Relaxed surfaces of WSi2 (I4/mmm)

Miller indices refer to the conventional cell with roughly a = 3.2 Å, c = 7.8 Å. A slab's termination, or an adsorbate's site, needn't be the most stable one. Unless it was free, the lattice is the bulk crystal's, which may come from another functional.

A (101) slab (6 Si and 3 W atoms), relaxed in r2SCAN:
9
Lattice="3.2117 0 0 -1.6059 4.2193 0 0 0 22.6694" pbc="T T F"
Si 1.606 0.49 7.49
W 1.606 2.94 8.445
Si 0 1.169 9.319
Si 0 3.583 10.331
W 1.606 1.774 11.335
Si 1.606 4.185 12.339
Si 0 2.38 13.35
W 1.606 0.609 14.224
Si 1.606 3.059 15.179

A (101) slab with C added as an adsorbate (1 C, 18 Si and 9 W atoms), relaxed in r2SCAN with the first 15 atoms held:
28
Lattice="-4.8176 4.2193 0 -4.8176 -4.2193 0 0 0 22.6694" pbc="T T F"
Si -8.029 0.49 6.24
Si -4.818 0.49 6.24
Si -1.606 0.49 6.24
W -6.423 -1.28 7.195
W -3.212 -1.28 7.195
W -4.818 2.94 7.195
Si -4.818 -3.05 8.069
Si -6.423 1.169 8.069
Si -3.212 1.169 8.069
Si -8.029 -0.636 9.081
Si -4.818 -0.636 9.081
Si -1.606 -0.636 9.081
W -6.423 -2.445 10.085
W -3.212 -2.445 10.085
W -4.818 1.774 10.085
Si -6.426 -0.027 11.076
Si -3.208 -0.028 11.086
Si -4.827 4.182 11.073
Si -4.832 -1.838 12.038
Si -6.422 2.412 12.019
Si -3.175 2.375 12.125
W -7.958 0.617 13.018
W -4.869 0.614 13.019
W -1.591 0.557 13.015
Si -4.82 3.038 13.876
Si -3.243 -1.166 13.977
C -6.554 0.023 14.229
Si -5.65 -1.562 14.381

A (101) slab with C added as an adsorbate (1 C, 18 Si and 9 W atoms), relaxed in r2SCAN with the first 15 atoms held:
28
Lattice="-4.8176 4.2193 0 -4.8176 -4.2193 0 0 0 22.6694" pbc="T T F"
Si -8.029 0.49 6.24
Si -4.818 0.49 6.24
Si -1.606 0.49 6.24
W -6.423 -1.28 7.195
W -3.212 -1.28 7.195
W -4.818 2.94 7.195
Si -4.818 -3.05 8.069
Si -6.423 1.169 8.069
Si -3.212 1.169 8.069
Si -8.029 -0.636 9.081
Si -4.818 -0.636 9.081
Si -1.606 -0.636 9.081
W -6.423 -2.445 10.085
W -3.212 -2.445 10.085
W -4.818 1.774 10.085
Si -6.426 -0.033 11.09
Si -3.212 -0.038 11.106
Si -4.815 4.186 11.09
Si -4.846 -1.828 12.061
Si -6.395 2.391 12.061
Si -3.212 2.365 12.091
W -8.029 0.603 13.05
W -4.843 0.595 12.986
W -1.581 0.595 12.986
Si -3.212 -1.099 13.87
Si -6.343 -1.248 14.103
Si -4.899 2.972 14.104
C -8.029 -0.545 14.604

A (101) slab (18 Si and 9 W atoms), relaxed in r2SCAN with the first 15 atoms held:
27
Lattice="-4.8176 4.2193 0 -4.8176 -4.2193 0 0 0 22.6694" pbc="T T F"
Si -8.029 0.49 6.24
Si -4.818 0.49 6.24
Si -1.606 0.49 6.24
W -6.423 -1.28 7.195
W -3.212 -1.28 7.195
W -4.818 2.94 7.195
Si -4.818 -3.05 8.069
Si -6.423 1.169 8.069
Si -3.212 1.169 8.069
Si -8.029 -0.636 9.081
Si -4.818 -0.636 9.081
Si -1.606 -0.636 9.081
W -6.423 -2.445 10.085
W -3.212 -2.445 10.085
W -4.818 1.774 10.085
Si -6.424 -0.034 11.089
Si -3.211 -0.035 11.088
Si -4.818 4.184 11.089
Si -4.818 -1.837 12.1
Si -6.423 2.381 12.101
Si -3.211 2.382 12.102
W -8.03 0.611 12.974
W -4.816 0.611 12.974
W -1.607 0.611 12.973
Si -6.421 -1.162 13.931
Si -3.212 -1.163 13.931
Si -4.817 3.056 13.93

A (101) slab with O added as an adsorbate (1 O, 18 Si and 9 W atoms), relaxed in r2SCAN with the first 15 atoms held:
28
Lattice="-4.8176 4.2193 0 -4.8176 -4.2193 0 0 0 22.6694" pbc="T T F"
Si -8.029 0.49 6.24
Si -4.818 0.49 6.24
Si -1.606 0.49 6.24
W -6.423 -1.28 7.195
W -3.212 -1.28 7.195
W -4.818 2.94 7.195
Si -4.818 -3.05 8.069
Si -6.423 1.169 8.069
Si -3.212 1.169 8.069
Si -8.029 -0.636 9.081
Si -4.818 -0.636 9.081
Si -1.606 -0.636 9.081
W -6.423 -2.445 10.085
W -3.212 -2.445 10.085
W -4.818 1.774 10.085
Si -6.424 -0.027 11.092
Si -3.208 -0.038 11.075
Si -4.822 4.181 11.075
Si -4.833 -1.824 12.076
Si -6.424 2.382 12.111
Si -3.197 2.396 12.076
W -8.06 0.596 12.962
W -4.787 0.597 12.961
W -1.606 0.623 13.093
Si -3.232 -1.199 13.961
Si -4.798 3.02 13.961
Si -6.423 -0.932 14.088
O -6.423 -2.426 14.744

A (101) slab with O added as an adsorbate (1 O, 18 Si and 9 W atoms), relaxed in r2SCAN with the first 15 atoms held:
28
Lattice="-4.8176 4.2193 0 -4.8176 -4.2193 0 0 0 22.6694" pbc="T T F"
Si -8.029 0.49 6.24
Si -4.818 0.49 6.24
Si -1.606 0.49 6.24
W -6.423 -1.28 7.195
W -3.212 -1.28 7.195
W -4.818 2.94 7.195
Si -4.818 -3.05 8.069
Si -6.423 1.169 8.069
Si -3.212 1.169 8.069
Si -8.029 -0.636 9.081
Si -4.818 -0.636 9.081
Si -1.606 -0.636 9.081
W -6.423 -2.445 10.085
W -3.212 -2.445 10.085
W -4.818 1.774 10.085
Si -6.42 -0.031 11.089
Si -3.212 -0.03 11.102
Si -4.821 4.188 11.089
Si -4.819 -1.838 12.092
Si -6.422 2.381 12.091
Si -3.212 2.38 12.06
W -8.029 0.624 12.956
W -4.831 0.599 12.999
W -1.593 0.599 12.998
Si -3.212 -1.171 13.922
Si -6.479 -1.2 14.044
Si -4.762 3.019 14.044
O -8.029 -0.671 14.762
